Relaxed structures from a DFT study of these cases:
- the added Cu atom (originally bonded to 3 Cu) carrying 1 Br and 1 PMe3 on Cu(111) with an adatom
- the etch reaction Cu(s) + HBr(g) + PMe3(g) → CuBr(PMe3)(g) + 0.5 H2(g) of bulk Cu (Fm-3m)
- the added Cu atom (originally bonded to 3 Cu) carrying 1 Br on Cu(111) with an adatom
- the reaction Cu* + HBr(g) + PMe3(g) → CuBr(PMe3)(g) + 0.5 H2(g) at the added Cu atom (originally bonded to 3 Cu) on Cu(111) with an adatom
- the reaction CuBr* + PMe3(g) → CuBr(PMe3)* at the added Cu atom (originally bonded to 3 Cu) on Cu(111) with an adatom
- the reaction CuBr(PMe3)* → CuBr(PMe3)(g) at the added Cu atom (originally bonded to 3 Cu) on Cu(111) with an adatom

They can include metastable forms and reference structures, such as a clean host or a free molecule. Learned potentials proposed many of the starting structures, and made any amorphous part.

A slab (Cu76), relaxed in r2SCAN+rVV10 with the first 25 atoms held:
76
Lattice="12.5875 0 0 6.2938 10.9011 0 0 0 25" pbc="T T F"
Cu 1.259 0.727 6
Cu 3.776 0.727 6
Cu 6.294 0.727 6
Cu 8.811 0.727 6
Cu 11.329 0.727 6
Cu 2.518 2.907 6
Cu 5.035 2.907 6
Cu 7.553 2.907 6
Cu 10.07 2.907 6
Cu 12.588 2.907 6
Cu 3.776 5.087 6
Cu 6.294 5.087 6
Cu 8.811 5.087 6
Cu 11.329 5.087 6
Cu 13.846 5.087 6
Cu 5.035 7.267 6
Cu 7.553 7.267 6
Cu 10.07 7.267 6
Cu 12.588 7.267 6
Cu 15.105 7.267 6
Cu 6.294 9.448 6
Cu 8.811 9.448 6
Cu 11.329 9.448 6
Cu 13.846 9.448 6
Cu 16.364 9.448 6
Cu 2.518 1.454 8.029
Cu 5.036 1.454 8.032
Cu 7.555 1.457 8.043
Cu 10.067 1.458 8.043
Cu 12.587 1.454 8.032
Cu 3.777 3.635 8.032
Cu 6.298 3.636 8.041
Cu 8.811 3.635 8.027
Cu 11.325 3.636 8.039
Cu 13.846 3.635 8.032
Cu 5.04 5.814 8.043
Cu 7.553 5.813 8.027
Cu 10.069 5.813 8.027
Cu 12.582 5.814 8.043
Cu 15.105 5.815 8.035
Cu 6.296 7.99 8.043
Cu 8.811 7.989 8.04
Cu 11.326 7.989 8.043
Cu 13.845 7.993 8.033
Cu 16.365 7.994 8.033
Cu 7.552 10.173 8.032
Cu 10.07 10.173 8.032
Cu 12.588 10.174 8.035
Cu 15.105 10.176 8.033
Cu 17.622 10.174 8.035
Cu 0 0 10.067
Cu 2.518 0.003 10.065
Cu 5.035 0 10.067
Cu 7.554 0 10.07
Cu 10.069 0 10.07
Cu 1.261 2.179 10.065
Cu 3.774 2.179 10.065
Cu 6.287 2.174 10.07
Cu 8.811 2.187 10.094
Cu 11.336 2.174 10.07
Cu 7.532 4.349 10.073
Cu 10.092 4.347 10.071
Cu 2.518 4.36 10.066
Cu 5.026 4.358 10.07
Cu 12.597 4.357 10.07
Cu 3.777 6.542 10.07
Cu 6.299 6.538 10.094
Cu 11.322 6.537 10.095
Cu 13.845 6.542 10.07
Cu 8.811 6.566 10.071
Cu 5.034 8.72 10.07
Cu 7.55 8.73 10.07
Cu 10.072 8.73 10.071
Cu 12.587 8.719 10.071
Cu 15.105 8.721 10.065
Cu 8.817 5.09 11.904

A slab (BrCu76), relaxed in r2SCAN+rVV10 with the first 25 atoms held:
77
Lattice="12.5875 0 0 6.2938 10.9011 0 0 0 25" pbc="T T F"
Cu 1.259 0.727 6
Cu 3.776 0.727 6
Cu 6.294 0.727 6
Cu 8.811 0.727 6
Cu 11.329 0.727 6
Cu 2.518 2.907 6
Cu 5.035 2.907 6
Cu 7.553 2.907 6
Cu 10.07 2.907 6
Cu 12.588 2.907 6
Cu 3.776 5.087 6
Cu 6.294 5.087 6
Cu 8.811 5.087 6
Cu 11.329 5.087 6
Cu 13.846 5.087 6
Cu 5.035 7.267 6
Cu 7.553 7.267 6
Cu 10.07 7.267 6
Cu 12.588 7.267 6
Cu 15.105 7.267 6
Cu 6.294 9.448 6
Cu 8.811 9.448 6
Cu 11.329 9.448 6
Cu 13.846 9.448 6
Cu 16.364 9.448 6
Cu 2.52 1.455 8.029
Cu 5.037 1.453 8.032
Cu 7.554 1.456 8.04
Cu 10.066 1.457 8.039
Cu 12.591 1.451 8.029
Cu 3.779 3.635 8.031
Cu 6.299 3.637 8.04
Cu 8.802 3.633 8.019
Cu 11.336 3.631 8.022
Cu 13.85 3.636 8.032
Cu 5.039 5.814 8.041
Cu 7.546 5.806 8.018
Cu 10.079 5.821 8.036
Cu 15.103 5.815 8.034
Cu 6.295 7.989 8.042
Cu 8.812 8.002 8.022
Cu 13.843 7.992 8.037
Cu 16.363 7.993 8.033
Cu 7.553 10.177 8.031
Cu 10.073 10.178 8.031
Cu 12.587 10.172 8.035
Cu 15.103 10.174 8.032
Cu 17.622 10.173 8.033
Cu 12.57 5.821 8.072
Cu 11.326 7.976 8.072
Cu 10.088 4.305 10.003
Cu 8.772 6.586 10.001
Cu 2.519 0.006 10.068
Cu 5.037 0.001 10.066
Cu 7.554 0.003 10.069
Cu 1.267 2.175 10.065
Cu 3.779 2.18 10.064
Cu 6.291 2.177 10.068
Cu 8.806 2.184 10.093
Cu 11.34 2.158 10.063
Cu 12.607 4.338 10.066
Cu 2.525 4.36 10.066
Cu 5.033 4.358 10.069
Cu 7.544 4.357 10.111
Cu 3.781 6.54 10.068
Cu 6.299 6.534 10.099
Cu 13.863 6.544 10.069
Cu 5.035 8.719 10.069
Cu 7.543 8.739 10.065
Cu 10.06 8.746 10.06
Cu 12.596 8.732 10.07
Cu 15.109 8.724 10.066
Cu 6.293 10.899 10.066
Cu 16.362 10.899 10.067
Cu 11.32 6.539 10.206
Cu 8.963 5.179 11.879
Br 10.917 6.195 12.661

A slab (BrCu76), relaxed in r2SCAN+rVV10 with the first 25 atoms held:
77
Lattice="12.5875 0 0 6.2938 10.9011 0 0 0 25" pbc="T T F"
Cu 1.259 0.727 6
Cu 3.776 0.727 6
Cu 6.294 0.727 6
Cu 8.811 0.727 6
Cu 11.329 0.727 6
Cu 2.518 2.907 6
Cu 5.035 2.907 6
Cu 7.553 2.907 6
Cu 10.07 2.907 6
Cu 12.588 2.907 6
Cu 3.776 5.087 6
Cu 6.294 5.087 6
Cu 8.811 5.087 6
Cu 11.329 5.087 6
Cu 13.846 5.087 6
Cu 5.035 7.267 6
Cu 7.553 7.267 6
Cu 10.07 7.267 6
Cu 12.588 7.267 6
Cu 15.105 7.267 6
Cu 6.294 9.448 6
Cu 8.811 9.448 6
Cu 11.329 9.448 6
Cu 13.846 9.448 6
Cu 16.364 9.448 6
Cu 2.52 1.455 8.029
Cu 5.038 1.455 8.031
Cu 7.555 1.457 8.041
Cu 10.066 1.458 8.041
Cu 12.59 1.452 8.03
Cu 3.777 3.636 8.032
Cu 6.299 3.637 8.039
Cu 8.801 3.632 8.018
Cu 11.336 3.63 8.021
Cu 13.851 3.635 8.031
Cu 5.038 5.813 8.039
Cu 7.547 5.806 8.019
Cu 10.08 5.819 8.035
Cu 15.103 5.814 8.034
Cu 6.295 7.989 8.039
Cu 8.812 8.001 8.023
Cu 13.843 7.992 8.037
Cu 16.362 7.993 8.032
Cu 7.552 10.178 8.029
Cu 10.074 10.176 8.032
Cu 12.587 10.173 8.034
Cu 15.104 10.175 8.032
Cu 17.621 10.174 8.033
Cu 12.57 5.82 8.072
Cu 11.326 7.976 8.071
Cu 10.09 4.303 10
Cu 8.773 6.584 10.003
Cu 2.517 0.009 10.065
Cu 5.038 0.007 10.066
Cu 7.555 0.005 10.068
Cu 10.068 0 10.068
Cu 12.585 0 10.065
Cu 1.265 2.177 10.067
Cu 3.777 2.183 10.064
Cu 6.291 2.18 10.069
Cu 8.808 2.188 10.1
Cu 11.34 2.162 10.065
Cu 12.603 4.339 10.061
Cu 2.519 4.361 10.066
Cu 5.031 4.359 10.068
Cu 7.546 4.355 10.11
Cu 3.779 6.541 10.069
Cu 6.294 6.534 10.092
Cu 13.86 6.543 10.069
Cu 7.539 8.741 10.062
Cu 10.06 8.749 10.066
Cu 12.599 8.734 10.07
Cu 15.11 8.723 10.066
Cu 17.62 8.72 10.067
Cu 11.323 6.535 10.205
Cu 8.967 5.17 11.878
Br 10.83 6.347 12.657

A slab (BrCu76), relaxed in r2SCAN+rVV10 with the first 25 atoms held:
77
Lattice="12.5875 0 0 6.2938 10.9011 0 0 0 25" pbc="T T F"
Cu 1.259 0.727 6
Cu 3.776 0.727 6
Cu 6.294 0.727 6
Cu 8.811 0.727 6
Cu 11.329 0.727 6
Cu 2.518 2.907 6
Cu 5.035 2.907 6
Cu 7.553 2.907 6
Cu 10.07 2.907 6
Cu 12.588 2.907 6
Cu 3.776 5.087 6
Cu 6.294 5.087 6
Cu 8.811 5.087 6
Cu 11.329 5.087 6
Cu 13.846 5.087 6
Cu 5.035 7.267 6
Cu 7.553 7.267 6
Cu 10.07 7.267 6
Cu 12.588 7.267 6
Cu 15.105 7.267 6
Cu 6.294 9.448 6
Cu 8.811 9.448 6
Cu 11.329 9.448 6
Cu 13.846 9.448 6
Cu 16.364 9.448 6
Cu 2.52 1.455 8.029
Cu 5.037 1.454 8.031
Cu 7.554 1.457 8.039
Cu 10.067 1.456 8.039
Cu 12.59 1.451 8.029
Cu 3.778 3.635 8.031
Cu 6.299 3.636 8.038
Cu 8.802 3.632 8.018
Cu 11.336 3.63 8.022
Cu 13.851 3.636 8.032
Cu 5.039 5.814 8.04
Cu 7.547 5.806 8.018
Cu 10.08 5.82 8.035
Cu 15.104 5.814 8.033
Cu 6.295 7.989 8.04
Cu 8.812 8.002 8.022
Cu 13.843 7.992 8.036
Cu 16.363 7.993 8.032
Cu 7.552 10.177 8.029
Cu 10.075 10.177 8.031
Cu 12.588 10.173 8.034
Cu 15.104 10.174 8.032
Cu 17.622 10.173 8.033
Cu 12.571 5.82 8.071
Cu 11.326 7.976 8.071
Cu 10.088 4.305 10.002
Cu 8.772 6.584 10.003
Cu -0.001 -0.001 10.064
Cu 2.517 0.008 10.065
Cu 5.038 0.005 10.065
Cu 7.555 0.004 10.068
Cu 10.069 -0.001 10.067
Cu 1.265 2.176 10.065
Cu 3.778 2.181 10.063
Cu 6.291 2.178 10.068
Cu 8.807 2.185 10.094
Cu 11.34 2.16 10.062
Cu 12.606 4.339 10.063
Cu 2.523 4.36 10.065
Cu 5.031 4.358 10.067
Cu 7.543 4.355 10.107
Cu 3.781 6.54 10.068
Cu 6.296 6.534 10.094
Cu 13.862 6.544 10.068
Cu 5.034 8.72 10.067
Cu 7.541 8.74 10.063
Cu 10.061 8.748 10.063
Cu 12.598 8.733 10.068
Cu 15.11 8.724 10.065
Cu 11.323 6.537 10.201
Cu 8.958 5.172 11.877
Br 10.868 6.272 12.654

A slab (BrCu76), relaxed in r2SCAN+rVV10 with the first 25 atoms held:
77
Lattice="12.5875 0 0 6.2938 10.9011 0 0 0 25" pbc="T T F"
Cu 1.259 0.727 6
Cu 3.776 0.727 6
Cu 6.294 0.727 6
Cu 8.811 0.727 6
Cu 11.329 0.727 6
Cu 2.518 2.907 6
Cu 5.035 2.907 6
Cu 7.553 2.907 6
Cu 10.07 2.907 6
Cu 12.588 2.907 6
Cu 3.776 5.087 6
Cu 6.294 5.087 6
Cu 8.811 5.087 6
Cu 11.329 5.087 6
Cu 13.846 5.087 6
Cu 5.035 7.267 6
Cu 7.553 7.267 6
Cu 10.07 7.267 6
Cu 12.588 7.267 6
Cu 15.105 7.267 6
Cu 6.294 9.448 6
Cu 8.811 9.448 6
Cu 11.329 9.448 6
Cu 13.846 9.448 6
Cu 16.364 9.448 6
Cu 2.515 1.455 8.029
Cu 5.033 1.452 8.029
Cu 7.557 1.457 8.04
Cu 10.068 1.457 8.04
Cu 12.586 1.454 8.031
Cu 3.773 3.636 8.032
Cu 6.287 3.631 8.023
Cu 8.821 3.632 8.018
Cu 11.324 3.637 8.038
Cu 13.845 3.635 8.031
Cu 7.543 5.82 8.036
Cu 10.076 5.806 8.018
Cu 12.584 5.814 8.04
Cu 15.107 5.814 8.034
Cu 8.81 8.002 8.023
Cu 11.327 7.989 8.04
Cu 13.847 7.993 8.032
Cu 16.367 7.992 8.036
Cu 7.549 10.177 8.032
Cu 10.07 10.178 8.029
Cu 12.589 10.174 8.033
Cu 15.106 10.174 8.032
Cu 17.623 10.173 8.034
Cu 5.053 5.821 8.072
Cu 6.297 7.976 8.072
Cu 7.534 4.305 10.003
Cu 8.85 6.585 10.002
Cu 2.518 0.008 10.066
Cu 5.036 -0.001 10.065
Cu 7.554 -0.001 10.068
Cu 10.068 0.004 10.068
Cu 12.585 0.005 10.066
Cu 3.769 2.176 10.066
Cu 6.283 2.16 10.064
Cu 8.816 2.186 10.096
Cu 11.332 2.178 10.068
Cu 13.844 2.181 10.064
Cu 5.016 4.339 10.064
Cu 10.079 4.356 10.108
Cu 12.591 4.359 10.068
Cu 15.1 4.36 10.066
Cu 11.326 6.534 10.096
Cu 13.842 6.541 10.068
Cu 16.348 6.544 10.069
Cu 7.562 8.748 10.064
Cu 10.082 8.74 10.064
Cu 12.589 8.72 10.068
Cu 15.1 8.724 10.066
Cu 17.612 8.733 10.069
Cu 6.3 6.537 10.203
Cu 8.664 5.173 11.879
Br 6.756 6.275 12.656

A slab (BrCu76), relaxed in r2SCAN+rVV10 with the first 25 atoms held:
77
Lattice="12.5875 0 0 6.2938 10.9011 0 0 0 25" pbc="T T F"
Cu 1.259 0.727 6
Cu 3.776 0.727 6
Cu 6.294 0.727 6
Cu 8.811 0.727 6
Cu 11.329 0.727 6
Cu 2.518 2.907 6
Cu 5.035 2.907 6
Cu 7.553 2.907 6
Cu 10.07 2.907 6
Cu 12.588 2.907 6
Cu 3.776 5.087 6
Cu 6.294 5.087 6
Cu 8.811 5.087 6
Cu 11.329 5.087 6
Cu 13.846 5.087 6
Cu 5.035 7.267 6
Cu 7.553 7.267 6
Cu 10.07 7.267 6
Cu 12.588 7.267 6
Cu 15.105 7.267 6
Cu 6.294 9.448 6
Cu 8.811 9.448 6
Cu 11.329 9.448 6
Cu 13.846 9.448 6
Cu 16.364 9.448 6
Cu 2.521 1.456 8.031
Cu 5.037 1.455 8.031
Cu 7.558 1.456 8.04
Cu 10.061 1.452 8.019
Cu 12.594 1.451 8.023
Cu 3.775 3.634 8.034
Cu 6.298 3.633 8.04
Cu 8.805 3.625 8.018
Cu 11.339 3.64 8.036
Cu 5.034 5.813 8.032
Cu 7.554 5.808 8.041
Cu 10.07 5.822 8.022
Cu 15.102 5.812 8.036
Cu 6.293 7.993 8.033
Cu 8.811 7.998 8.03
Cu 11.332 7.997 8.033
Cu 13.845 7.992 8.035
Cu 16.362 7.994 8.032
Cu 7.555 10.173 8.03
Cu 10.073 10.176 8.029
Cu 12.59 10.173 8.032
Cu 15.106 10.177 8.04
Cu 17.619 10.178 8.04
Cu 13.829 3.641 8.071
Cu 12.584 5.796 8.072
Cu 11.347 2.126 10.005
Cu 10.03 4.406 9.999
Cu 5.038 0 10.064
Cu 10.065 0.005 10.095
Cu 1.278 2.159 10.063
Cu 3.783 2.18 10.065
Cu 6.292 2.178 10.069
Cu 8.805 2.176 10.111
Cu 2.534 4.363 10.069
Cu 5.04 4.36 10.068
Cu 7.557 4.354 10.098
Cu 3.781 6.543 10.066
Cu 6.293 6.54 10.068
Cu 8.799 6.561 10.064
Cu 11.319 6.567 10.063
Cu 13.857 6.552 10.069
Cu 5.034 8.72 10.068
Cu 7.551 8.721 10.065
Cu 10.07 8.729 10.067
Cu 12.589 8.721 10.069
Cu 15.107 8.724 10.069
Cu 6.304 10.882 10.065
Cu 8.819 10.897 10.065
Cu 13.843 10.898 10.068
Cu 12.581 4.358 10.204
Cu 10.22 3.005 11.879
Br 12.115 4.133 12.656

A slab (BrC3Cu76H9P), relaxed in r2SCAN+rVV10 with the first 25 atoms held:
90
Lattice="12.5875 0 0 6.2938 10.9011 0 0 0 25" pbc="T T F"
Cu 1.259 0.727 6
Cu 3.776 0.727 6
Cu 6.294 0.727 6
Cu 8.811 0.727 6
Cu 11.329 0.727 6
Cu 2.518 2.907 6
Cu 5.035 2.907 6
Cu 7.553 2.907 6
Cu 10.07 2.907 6
Cu 12.588 2.907 6
Cu 3.776 5.087 6
Cu 6.294 5.087 6
Cu 8.811 5.087 6
Cu 11.329 5.087 6
Cu 13.846 5.087 6
Cu 5.035 7.267 6
Cu 7.553 7.267 6
Cu 10.07 7.267 6
Cu 12.588 7.267 6
Cu 15.105 7.267 6
Cu 6.294 9.448 6
Cu 8.811 9.448 6
Cu 11.329 9.448 6
Cu 13.846 9.448 6
Cu 16.364 9.448 6
Cu 2.516 1.454 8.029
Cu 5.033 1.454 8.032
Cu 7.552 1.455 8.033
Cu 10.07 1.454 8.033
Cu 12.592 1.451 8.025
Cu 3.775 3.637 8.03
Cu 6.291 3.633 8.027
Cu 8.815 3.632 8.021
Cu 11.327 3.637 8.029
Cu 13.847 3.634 8.029
Cu 7.545 5.82 8.038
Cu 10.068 5.815 8.034
Cu 12.585 5.813 8.034
Cu 15.106 5.814 8.031
Cu 8.806 8 8.04
Cu 11.328 7.989 8.038
Cu 13.846 7.993 8.035
Cu 16.364 7.992 8.034
Cu 10.07 10.18 8.031
Cu 12.586 10.172 8.033
Cu 15.106 10.174 8.032
Cu 17.624 10.175 8.034
Cu 5.049 5.822 8.064
Cu 6.301 7.989 8.065
Cu 7.552 10.162 8.057
Cu 7.547 4.328 10.044
Cu 8.842 6.556 10.036
Cu 2.523 0.014 10.071
Cu 5.041 0.006 10.072
Cu 7.552 0 10.069
Cu 10.064 0.006 10.073
Cu 12.58 0.012 10.071
Cu 1.259 2.182 10.066
Cu 3.773 2.181 10.067
Cu 6.29 2.173 10.066
Cu 8.812 2.177 10.069
Cu 11.335 2.175 10.053
Cu 5.026 4.346 10.07
Cu 10.083 4.343 10.081
Cu 12.594 4.357 10.065
Cu 15.103 4.36 10.067
Cu 6.274 6.524 10.139
Cu 11.331 6.532 10.09
Cu 13.842 6.537 10.069
Cu 16.347 6.541 10.071
Cu 10.097 8.745 10.053
Cu 12.591 8.72 10.073
Cu 15.097 8.723 10.071
Cu 17.594 8.737 10.06
Cu 7.552 8.752 10.123
Cu 8.812 5.162 11.998
Br 7.475 7.237 12.352
H 8.529 1.75 12.821
H 11.25 2.696 12.801
C 8.363 2.319 13.739
C 11.053 3.272 13.708
P 9.332 3.857 13.675
H 11.734 4.124 13.717
H 7.299 2.554 13.8
H 8.656 1.71 14.598
H 11.234 2.645 14.584
C 9.098 4.582 15.332
H 8.06 4.891 15.447
H 9.729 5.465 15.434
H 9.352 3.863 16.114

A slab (BrC3Cu76H9P), relaxed in r2SCAN+rVV10 with the first 25 atoms held:
90
Lattice="12.5875 0 0 6.2938 10.9011 0 0 0 25" pbc="T T F"
Cu 1.259 0.727 6
Cu 3.776 0.727 6
Cu 6.294 0.727 6
Cu 8.811 0.727 6
Cu 11.329 0.727 6
Cu 2.518 2.907 6
Cu 5.035 2.907 6
Cu 7.553 2.907 6
Cu 10.07 2.907 6
Cu 12.588 2.907 6
Cu 3.776 5.087 6
Cu 6.294 5.087 6
Cu 8.811 5.087 6
Cu 11.329 5.087 6
Cu 13.846 5.087 6
Cu 5.035 7.267 6
Cu 7.553 7.267 6
Cu 10.07 7.267 6
Cu 12.588 7.267 6
Cu 15.105 7.267 6
Cu 6.294 9.448 6
Cu 8.811 9.448 6
Cu 11.329 9.448 6
Cu 13.846 9.448 6
Cu 16.364 9.448 6
Cu 2.519 1.455 8.03
Cu 5.036 1.453 8.03
Cu 7.553 1.456 8.035
Cu 10.065 1.457 8.038
Cu 12.592 1.451 8.03
Cu 3.773 3.631 8.026
Cu 6.298 3.634 8.032
Cu 8.812 3.634 8.032
Cu 11.337 3.636 8.039
Cu 5.035 5.813 8.033
Cu 7.549 5.81 8.02
Cu 10.079 5.816 8.037
Cu 15.105 5.812 8.035
Cu 6.296 7.994 8.032
Cu 8.812 7.998 8.025
Cu 13.844 7.995 8.035
Cu 16.363 7.994 8.032
Cu 7.554 10.177 8.031
Cu 10.074 10.175 8.03
Cu 12.587 10.174 8.031
Cu 15.104 10.175 8.034
Cu 17.621 10.176 8.034
Cu 13.836 3.641 8.057
Cu 12.58 5.81 8.066
Cu 11.329 7.978 8.065
Cu 10.065 4.323 10.033
Cu 8.784 6.567 10.038
Cu 2.52 0.002 10.068
Cu 5.036 0.003 10.067
Cu 7.552 0.005 10.068
Cu 11.336 2.145 10.052
Cu 1.269 2.168 10.071
Cu 3.779 2.179 10.067
Cu 6.289 2.178 10.067
Cu 8.803 2.182 10.092
Cu 12.615 4.344 10.125
Cu 2.533 4.361 10.07
Cu 5.03 4.357 10.056
Cu 7.536 4.358 10.087
Cu 3.784 6.544 10.073
Cu 6.29 6.543 10.066
Cu 11.322 6.565 10.142
Cu 13.875 6.557 10.06
Cu 5.036 8.721 10.071
Cu 7.548 8.73 10.063
Cu 10.062 8.737 10.07
Cu 12.595 8.735 10.071
Cu 15.111 8.727 10.071
Cu 6.296 10.893 10.072
Cu 16.362 10.899 10.073
Cu 8.902 5.084 11.99
Br 11.381 5.169 12.349
H 5.415 5.208 12.788
H 6.793 7.721 12.899
H 6.008 3.789 13.654
C 5.945 4.877 13.686
P 7.615 5.597 13.683
C 7.303 7.385 13.806
H 8.251 7.922 13.876
H 5.387 5.19 14.571
H 6.684 7.615 14.676
C 8.273 5.162 15.328
H 8.403 4.081 15.392
H 9.248 5.631 15.46
H 7.599 5.492 16.122

A slab (BrC3Cu76H9P), relaxed in r2SCAN+rVV10 with the first 25 atoms held:
90
Lattice="12.5875 0 0 6.2938 10.9011 0 0 0 25" pbc="T T F"
Cu 1.259 0.727 6
Cu 3.776 0.727 6
Cu 6.294 0.727 6
Cu 8.811 0.727 6
Cu 11.329 0.727 6
Cu 2.518 2.907 6
Cu 5.035 2.907 6
Cu 7.553 2.907 6
Cu 10.07 2.907 6
Cu 12.588 2.907 6
Cu 3.776 5.087 6
Cu 6.294 5.087 6
Cu 8.811 5.087 6
Cu 11.329 5.087 6
Cu 13.846 5.087 6
Cu 5.035 7.267 6
Cu 7.553 7.267 6
Cu 10.07 7.267 6
Cu 12.588 7.267 6
Cu 15.105 7.267 6
Cu 6.294 9.448 6
Cu 8.811 9.448 6
Cu 11.329 9.448 6
Cu 13.846 9.448 6
Cu 16.364 9.448 6
Cu 2.517 1.453 8.031
Cu 5.035 1.454 8.031
Cu 7.556 1.456 8.031
Cu 10.067 1.454 8.037
Cu 12.583 1.456 8.037
Cu 3.775 3.633 8.03
Cu 6.289 3.633 8.02
Cu 8.812 3.635 8.026
Cu 11.335 3.634 8.028
Cu 13.852 3.631 8.027
Cu 5.037 5.814 8.03
Cu 10.071 5.82 8.047
Cu 15.102 5.814 8.033
Cu 6.292 7.995 8.033
Cu 13.847 7.994 8.034
Cu 16.364 7.993 8.034
Cu 7.553 10.174 8.032
Cu 10.068 10.174 8.03
Cu 12.584 10.172 8.027
Cu 15.105 10.174 8.031
Cu 17.624 10.174 8.032
Cu 7.566 5.82 8.053
Cu 12.575 5.818 8.057
Cu 8.813 7.982 8.06
Cu 11.326 7.986 8.054
Cu 7.525 4.345 10.047
Cu 10.096 4.332 10.025
Cu 2.515 0.005 10.068
Cu 5.037 0.005 10.068
Cu 12.584 0.001 10.068
Cu 1.26 2.177 10.068
Cu 3.775 2.181 10.067
Cu 6.288 2.178 10.068
Cu 8.803 2.165 10.094
Cu 11.325 2.171 10.092
Cu 12.615 4.345 10.054
Cu 2.523 4.358 10.069
Cu 5.028 4.359 10.061
Cu 3.776 6.54 10.069
Cu 6.278 6.543 10.069
Cu 8.79 6.547 10.141
Cu 13.859 6.544 10.074
Cu 11.351 6.555 10.124
Cu 7.539 8.732 10.069
Cu 12.598 8.731 10.07
Cu 15.107 8.721 10.069
Cu 17.618 8.722 10.071
Cu 10.07 8.751 10.063
Cu 13.844 10.895 10.055
Cu 16.362 10.896 10.067
Cu 8.883 3.705 12.005
Br 9.996 5.913 12.352
H 5.895 1.973 12.807
H 8.249 0.338 12.911
C 6.228 2.505 13.702
P 8.044 2.604 13.697
H 5.8 3.508 13.673
C 8.559 0.865 13.817
H 9.646 0.804 13.884
H 5.87 1.977 14.589
H 8.11 0.385 14.689
C 8.438 3.282 15.344
H 8.075 4.309 15.407
H 9.519 3.296 15.48
H 7.981 2.686 16.136

A slab (BrC3Cu76H9P), relaxed in r2SCAN+rVV10 with the first 25 atoms held:
90
Lattice="12.5875 0 0 6.2938 10.9011 0 0 0 25" pbc="T T F"
Cu 1.259 0.727 6
Cu 3.776 0.727 6
Cu 6.294 0.727 6
Cu 8.811 0.727 6
Cu 11.329 0.727 6
Cu 2.518 2.907 6
Cu 5.035 2.907 6
Cu 7.553 2.907 6
Cu 10.07 2.907 6
Cu 12.588 2.907 6
Cu 3.776 5.087 6
Cu 6.294 5.087 6
Cu 8.811 5.087 6
Cu 11.329 5.087 6
Cu 13.846 5.087 6
Cu 5.035 7.267 6
Cu 7.553 7.267 6
Cu 10.07 7.267 6
Cu 12.588 7.267 6
Cu 15.105 7.267 6
Cu 6.294 9.448 6
Cu 8.811 9.448 6
Cu 11.329 9.448 6
Cu 13.846 9.448 6
Cu 16.364 9.448 6
Cu 2.517 1.453 8.03
Cu 5.034 1.454 8.033
Cu 7.552 1.456 8.034
Cu 10.07 1.454 8.034
Cu 12.592 1.451 8.026
Cu 3.775 3.636 8.03
Cu 6.291 3.633 8.028
Cu 8.815 3.632 8.022
Cu 11.328 3.636 8.03
Cu 13.847 3.634 8.029
Cu 7.545 5.82 8.037
Cu 10.069 5.815 8.033
Cu 12.585 5.813 8.034
Cu 15.106 5.813 8.031
Cu 8.806 8.001 8.039
Cu 11.329 7.989 8.037
Cu 13.846 7.993 8.035
Cu 16.364 7.992 8.034
Cu 10.071 10.18 8.031
Cu 12.587 10.172 8.034
Cu 15.106 10.174 8.032
Cu 17.624 10.175 8.034
Cu 5.049 5.822 8.064
Cu 6.301 7.989 8.065
Cu 7.552 10.163 8.057
Cu 7.549 4.329 10.047
Cu 8.84 6.557 10.032
Cu 2.523 0.013 10.072
Cu 5.041 0.006 10.072
Cu 7.552 0 10.069
Cu 10.065 0.005 10.072
Cu 12.58 0.011 10.072
Cu 1.259 2.182 10.066
Cu 3.773 2.181 10.068
Cu 6.291 2.174 10.068
Cu 8.813 2.177 10.072
Cu 11.336 2.175 10.055
Cu 5.026 4.346 10.07
Cu 10.085 4.342 10.081
Cu 12.594 4.357 10.064
Cu 15.103 4.359 10.067
Cu 6.273 6.525 10.14
Cu 11.331 6.533 10.09
Cu 13.841 6.537 10.069
Cu 16.347 6.541 10.071
Cu 10.096 8.744 10.053
Cu 12.59 8.72 10.073
Cu 15.097 8.723 10.071
Cu 17.594 8.737 10.06
Cu 7.552 8.751 10.123
Cu 8.828 5.171 11.997
Br 7.459 7.218 12.359
H 9.197 1.735 12.807
H 11.651 3.221 12.863
H 7.778 2.27 13.711
C 8.868 2.255 13.711
P 9.511 3.956 13.684
C 11.314 3.728 13.77
H 11.809 4.699 13.813
H 9.23 1.716 14.589
H 11.59 3.134 14.644
C 9.082 4.601 15.335
H 7.998 4.682 15.42
H 9.507 5.598 15.454
H 9.461 3.949 16.125
